Relaxed structures from a DFT study of these cases:
- tetrakis(dimethylamido)hafnium adsorbed on a full inhibitor layer of trimethoxy(phenyl)silane (bound by SiPh(OMe)3 → SiC9H13O3* + ½ H2; 1.3 per nm²) on bare W(110)
- the reaction Hf(NMe2)4 → C8H23HfN4* + H* (by C-H scission; Hf(NMe2)4 = tetrakis(dimethylamido)hafnium) at a full inhibitor layer of trimethoxy(phenyl)silane (bound by SiPh(OMe)3 → SiC9H13O3* + ½ H2; 1.3 per nm²) on bare W(110)
- the reaction Hf(NMe2)4 → Hf(NMe2)3* + NMe2* (Hf(NMe2)4 = tetrakis(dimethylamido)hafnium) at a full inhibitor layer of trimethoxy(phenyl)silane (bound by SiPh(OMe)3 → SiC9H13O3* + ½ H2; 1.3 per nm²) on bare W(110)
- the reaction [C3H9O3Si]* + Hf(NMe2)4 → NMe2* + [C3H9O3Si]Hf(NMe2)3* (Hf(NMe2)4 = tetrakis(dimethylamido)hafnium) at a full inhibitor layer of trimethoxy(phenyl)silane (bound by SiPh(OMe)3 → SiC9H13O3* + ½ H2; 1.3 per nm²) on bare W(110)
- tetrakis(dimethylamido)hafnium adsorbed on a full inhibitor layer of trimethoxy(phenyl)silane (bound by SiPh(OMe)3 → SiC9H13O3* + ½ H2; 1.3 per nm²), less one molecule per cell, on bare W(110)
- the reaction Hf(NMe2)4 → C8H23HfN4* + H* (by C-H scission; Hf(NMe2)4 = tetrakis(dimethylamido)hafnium) at a full inhibitor layer of trimethoxy(phenyl)silane (bound by SiPh(OMe)3 → SiC9H13O3* + ½ H2; 1.3 per nm²), less one molecule per cell, on bare W(110)

They can include metastable forms and reference structures, such as a clean host or a free molecule. Learned potentials proposed many of the starting structures, and made any amorphous part.

A slab (C17H37HfN4O3SiW84), relaxed in r2SCAN+rVV10 with the first 42 atoms held:
147
Lattice="12.9382 0 0 -5.9863 11.47 0 0 0 27.5" pbc="T T F"
W 3.862 0.273 6
W 11.586 0.819 6
W 6.373 1.365 6
W 1.159 1.912 6
W 8.883 2.458 6
W 3.669 3.004 6
W -1.545 3.55 6
W 6.179 4.096 6
W 0.965 4.643 6
W 8.69 5.189 6
W 3.476 5.735 6
W -1.738 6.281 6
W 5.986 6.827 6
W 0.772 7.374 6
W 8.497 7.92 6
W 3.283 8.466 6
W -1.931 9.012 6
W 5.793 9.558 6
W 0.579 10.104 6
W -4.635 10.651 6
W 3.09 11.197 6
W 0 0 8.235
W 7.724 0.546 8.235
W 2.51 1.092 8.235
W 10.235 1.639 8.235
W 5.021 2.185 8.235
W -0.193 2.731 8.235
W 7.531 3.277 8.235
W 2.317 3.823 8.235
W 10.042 4.37 8.235
W 4.828 4.916 8.235
W -0.386 5.462 8.235
W 7.338 6.008 8.235
W 2.124 6.554 8.235
W -3.09 7.101 8.235
W 4.635 7.647 8.235
W -0.579 8.193 8.235
W 7.145 8.739 8.235
W 1.931 9.285 8.235
W -3.283 9.832 8.235
W 4.441 10.378 8.235
W -0.772 10.924 8.235
W 3.877 0.267 10.444
W -1.56 3.555 10.443
W 11.578 0.812 10.489
W 6.375 1.37 10.47
W 1.149 1.906 10.46
W 8.87 2.443 10.481
W 3.671 3.002 10.476
W 6.174 4.104 10.461
W 0.961 4.646 10.474
W 8.691 5.195 10.473
W 3.467 5.725 10.502
W -1.732 6.285 10.475
W 5.986 6.81 10.462
W 0.782 7.381 10.472
W 8.503 7.926 10.467
W 3.282 8.473 10.491
W -1.922 9.007 10.47
W 5.79 9.552 10.467
W 0.597 10.124 10.489
W -4.627 10.655 10.467
W 3.093 11.192 10.471
W 10.187 1.643 12.641
W 5.006 2.196 12.573
W 7.506 3.298 12.602
W 10.025 4.368 12.625
W -0.406 5.481 12.6
W 7.348 6.008 12.634
W 4.646 7.65 12.606
W -0.558 8.192 12.63
W 7.185 8.741 12.619
W -3.274 9.803 12.621
W -0.791 10.903 12.598
W 2.526 1.084 12.666
W -0.215 2.745 12.657
W 2.32 3.825 12.747
W 4.834 4.941 12.735
W 2.091 6.526 12.732
W -3.067 7.113 12.665
W 1.958 9.286 12.662
W 6.952 11.409 12.7
W 7.683 0.591 12.791
W 4.48 10.409 12.801
H 9.034 5.788 13.75
C 0.7 1.073 14.35
C 3.75 8.957 14.377
H 4.237 7.965 14.649
C 2.102 1.001 14.802
C -0.024 2.287 14.767
C 0.709 3.518 14.833
H 2.699 8.866 14.754
C 2.845 2.229 14.85
C 2.17 3.525 14.932
N 7.231 0.731 15.025
O 4.647 5 15.003
O 2.192 6.424 15.027
N 4.469 10.065 14.953
H -0.743 11.444 14.966
H 5.894 2.381 15.127
H -0.994 2.192 15.237
H 3.865 2.193 15.232
H 7.602 2.814 15.172
H 0.187 4.398 15.206
H 6.254 8.972 15.237
H 2.483 0.113 15.294
H 0.518 10.24 15.348
H 9.478 3.595 15.441
Si 3.028 5.027 15.436
Hf 9.294 0.311 15.487
C 6.877 2.065 15.512
H 6.63 4.965 15.505
C 0.222 11.273 15.507
H 0.182 6.493 15.571
H 5.838 6.532 15.747
H 1.064 8.013 15.695
C 5.651 9.738 15.748
H 6.279 10.626 15.84
C 5.72 5.453 15.856
C 1.131 6.941 15.871
H -1.954 3.843 16.318
N 10.196 1.885 16.45
C 10.016 3.32 16.353
H 6.838 2.098 16.613
H 0.011 11.433 16.572
H 5.362 9.371 16.739
H 5.502 5.196 16.892
H 1.369 6.729 16.911
H 3.236 8.713 16.862
O 3.093 5.194 17.079
H 9.466 3.717 17.222
N 2.831 10.751 17.233
H -0.865 1.999 17.427
C 11.068 1.578 17.576
C 2.861 9.369 17.647
H 11.168 0.5 17.714
H 2.391 3.339 17.716
H 4.152 3.538 17.788
C 3.193 4.054 17.921
H 1.858 9.009 17.928
H 8.248 1.138 18.067
C 8.266 0.074 18.318
H 10.667 1.999 18.51
H 3.501 9.228 18.534
H 1.252 11.237 18.571
H 3.121 4.388 18.956
H 2.878 11.434 19.237
